Relaxed structures: LiFeTi2O6

One point defect at a time was put into LiFeTi2O6: O vacancy (site 1 of 2); O vacancy (site 2 of 2); Li-on-Ti antisite (6-fold site). The perfect cell has 40 atoms. Its lattice was held, and the atoms relaxed.

LiFeTi2O6 (R3), spin-polarized, not the ground state, relaxed in r2SCAN:
{"group": "R3", "cell": {"a": 5.03, "c": 13.752}, "sites": [["Fe", "3a", 0, 0, 0.2849], ["Li", "3a", 0, 0, 0.001], ["O", "9b", 0.0176, 0.3477, 0.5503], ["O", "9b", 0.0198, 0.6349, 0.057], ["Ti", "3a", 0, 0, 0.4934], ["Ti", "3a", 0, 0, 0.7834]]}

A neutral O vacancy (site 1 of 2) in LiFeTi2O6 (R3), 40-atom cell, spin-polarized, not the ground state, relaxed in r2SCAN:
39
Lattice="-5.0303 2.9042 -4.584 5.0303 2.9042 -4.584 0 -5.8085 -4.584" pbc="T T T"
Ti 2.475 -1.451 -11.354
Ti -2.448 -1.462 -11.347
Ti 0.015 0.042 -10.725
O 1.005 -1.322 -9.944
O -1.645 -0.191 -9.906
O 0.622 1.576 -9.924
Li 4.972 -2.838 -9.092
Fe 2.477 -1.468 -8.495
Fe -2.496 -1.432 -8.465
Fe 0.071 3.081 -8.545
O 1.595 -2.966 -7.561
O -0.782 -1.526 -7.552
O 4.235 -1.518 -7.566
O -3.323 0.116 -7.554
O 1.669 0.058 -7.568
O 1.75 2.841 -7.592
O -3.445 -2.895 -7.535
O -0.792 4.497 -7.541
Ti 4.972 0 -6.804
Ti 0.126 -0.256 -6.528
Ti -0.03 -3.09 -6.243
Ti -2.671 1.505 -6.17
Ti 2.515 1.47 -6.231
O -1.504 0.209 -5.549
O 1.016 -4.288 -5.364
O -1.647 -3.146 -5.355
O 0.704 -1.495 -5.351
O 3.515 0.147 -5.399
O 0.854 1.253 -5.403
O -4.251 1.361 -5.405
O -1.852 2.997 -5.378
O 3.13 2.99 -5.371
Li 2.504 -1.423 -4.699
Li -2.514 -1.457 -4.595
Li -0.015 2.894 -4.607
Fe 0.041 -0.001 -3.935
O -0.952 -1.489 -3.033
O 1.925 -0.118 -3.033
O -0.842 1.542 -2.978

A neutral O vacancy (site 1 of 2) in LiFeTi2O6 (R3), 40-atom cell, spin-polarized, not the ground state, relaxed in PBEsol:
39
Lattice="-5.0182 2.8973 -4.5632 5.0182 2.8973 -4.5632 0 -5.7945 -4.5632" pbc="T T T"
Ti -2.441 -1.452 -11.285
Ti 2.459 -1.446 -11.285
Ti -0.051 2.894 -11.337
Ti 0.017 0.042 -10.691
O 0.995 -1.314 -9.896
O -1.641 -0.19 -9.879
O 0.604 1.585 -9.853
Li 4.948 -2.805 -9.049
Fe 0.085 3.097 -8.556
Fe 2.472 -1.468 -8.455
Fe -2.49 -1.432 -8.428
O 1.711 2.834 -7.556
O 1.587 -2.96 -7.526
O -3.439 -2.884 -7.491
O -0.773 -1.531 -7.527
O 4.237 -1.512 -7.536
O -3.309 0.12 -7.51
O 1.669 0.072 -7.535
O -0.779 4.467 -7.523
Ti 0.132 -0.27 -6.508
Ti -0.028 -3.089 -6.226
Ti 2.5 1.463 -6.207
Ti -2.659 1.504 -6.142
O -1.488 0.206 -5.527
O 3.513 0.147 -5.361
O 0.854 1.226 -5.353
O -4.239 1.381 -5.356
O -1.831 2.982 -5.366
O 1.021 -4.28 -5.339
O -1.641 -3.139 -5.336
O 0.693 -1.495 -5.314
O 3.112 2.977 -5.348
Li 2.49 -1.432 -4.685
Li -2.502 -1.464 -4.578
Li -0.007 2.892 -4.587
Fe 0.045 0.004 -3.9
O -0.94 -1.462 -3.018
O 1.888 -0.12 -3.016
O -0.838 1.512 -2.971

A neutral O vacancy (site 2 of 2) in LiFeTi2O6 (R3), 40-atom cell, spin-polarized, not the ground state, relaxed in r2SCAN:
39
Lattice="-5.0303 2.9042 -4.584 5.0303 2.9042 -4.584 0 -5.8085 -4.584" pbc="T T T"
Ti 0.031 2.887 -11.392
Ti 2.363 -1.485 -11.307
Ti -2.522 -1.435 -11.335
Ti -0.036 0.037 -10.779
O 0.652 1.56 -9.974
O 0.964 -1.328 -9.941
O -1.653 -0.193 -9.911
Li 5.016 -2.85 -9.136
Li -2.281 1.439 -8.999
Fe -2.498 -1.45 -8.466
Fe 2.498 -1.448 -8.491
Fe 0.009 2.981 -8.535
O 4.258 -1.516 -7.57
O -3.325 0.149 -7.587
O -0.933 1.5 -7.579
O 1.702 2.809 -7.564
O -3.471 -2.928 -7.545
O 1.563 -2.919 -7.546
O 1.685 0.042 -7.516
O -0.834 4.483 -7.546
O -0.703 -1.503 -7.39
Ti -0.057 0.143 -6.785
Ti -0.15 -3.124 -6.414
Ti 2.556 1.406 -6.213
Ti -2.549 1.491 -6.149
O 0.981 -4.172 -5.384
O -1.66 -3.129 -5.362
O -1.488 0.149 -5.383
O 3.544 0.116 -5.366
O -4.186 1.283 -5.366
O 3.116 2.959 -5.373
O 0.885 1.121 -5.346
O -1.874 3.015 -5.343
Li 0.02 2.867 -4.709
Li -2.501 -1.441 -4.62
Fe 0.03 -0.041 -3.888
O -0.929 -1.506 -3.019
O 1.774 -0.067 -2.975
O -0.92 1.544 -3.016

A neutral O vacancy (site 2 of 2) in LiFeTi2O6 (R3), 40-atom cell, spin-polarized, not the ground state, relaxed in PBEsol:
39
Lattice="-5.0182 2.8973 -4.5632 5.0182 2.8973 -4.5632 0 -5.7945 -4.5632" pbc="T T T"
Ti -2.513 -1.427 -11.274
Ti 0.036 2.879 -11.336
Ti 2.349 -1.489 -11.239
Ti -0.039 0.042 -10.736
O 0.955 -1.326 -9.897
O -1.648 -0.193 -9.86
O 0.654 1.561 -9.932
Li 4.994 -2.849 -9.095
Li -2.276 1.446 -8.967
Fe 2.498 -1.443 -8.453
Fe 0.01 2.982 -8.492
Fe -2.503 -1.45 -8.425
O -3.299 0.144 -7.555
O -3.448 -2.913 -7.516
O 1.554 -2.897 -7.499
O 4.247 -1.514 -7.54
O 1.679 0.043 -7.497
O -0.927 1.512 -7.548
O 1.698 2.794 -7.53
O -0.83 4.478 -7.518
O -0.724 -1.504 -7.366
Ti -0.063 0.143 -6.768
Ti -0.145 -3.125 -6.389
Ti 2.548 1.397 -6.198
Ti -2.542 1.488 -6.125
O 3.543 0.114 -5.354
O -1.474 0.15 -5.354
O 0.982 -4.154 -5.34
O -1.651 -3.123 -5.337
O 0.888 1.078 -5.313
O -4.176 1.277 -5.342
O 3.098 2.947 -5.343
O -1.87 3.013 -5.311
Li 0.024 2.861 -4.691
Li -2.498 -1.439 -4.603
Fe 0.014 -0.015 -3.851
O -0.916 -1.487 -3.016
O 1.755 -0.064 -2.958
O -0.906 1.51 -3.001

A neutral Li-on-Ti antisite (6-fold site) in LiFeTi2O6 (R3), 40-atom cell, spin-polarized, not the ground state, relaxed in r2SCAN:
{"group": "R3", "cell": {"a": 10.061, "c": 13.752}, "sites": [["Fe", "3a", 0, 0, 0.2933], ["Fe", "9b", 0.0008, 0.5074, 0.2841], ["Li", "3a", 0, 0, 0.009], ["Li", "3a", 0, 0, 0.5139], ["Li", "9b", 0.1684, 0.8282, 0.3307], ["O", "9b", 0.0007, 0.8468, 0.2215], ["O", "9b", 0.0068, 0.8435, 0.8838], ["O", "9b", 0.012, 0.3408, 0.2134], ["O", "9b", 0.0283, 0.6734, 0.7265], ["O", "9b", 0.0284, 0.1768, 0.7232], ["O", "9b", 0.146, 0.4693, 0.7233], ["O", "9b", 0.1494, 0.678, 0.2195], ["O", "9b", 0.1525, 0.0099, 0.378], ["Ti", "3a", 0, 0, 0.786], ["Ti", "9b", 0.1643, 0.3387, 0.8252], ["Ti", "9b", 0.1749, 0.3546, 0.116]]}

A neutral Li-on-Ti antisite (6-fold site) in LiFeTi2O6 (R3), 40-atom cell, spin-polarized, not the ground state, relaxed in PBEsol:
{"group": "R3", "cell": {"a": 10.036, "c": 13.69}, "sites": [["Fe", "3a", 0, 0, 0.2969], ["Fe", "9b", 0.0032, 0.5055, 0.2861], ["Li", "3a", 0, 0, 0.0037], ["Li", "3a", 0, 0, 0.5072], ["Li", "9b", 0.1637, 0.8285, 0.3329], ["O", "9b", 0.0003, 0.8389, 0.8837], ["O", "9b", 0.0036, 0.8452, 0.2203], ["O", "9b", 0.0106, 0.3365, 0.2129], ["O", "9b", 0.0278, 0.6725, 0.7276], ["O", "9b", 0.0304, 0.1765, 0.7205], ["O", "9b", 0.1433, 0.6682, 0.2209], ["O", "9b", 0.1466, 0.4663, 0.7188], ["O", "9b", 0.1546, 0.0143, 0.3806], ["Ti", "3a", 0, 0, 0.7848], ["Ti", "9b", 0.1679, 0.3485, 0.1167], ["Ti", "9b", 0.1683, 0.8265, 0.8274]]}
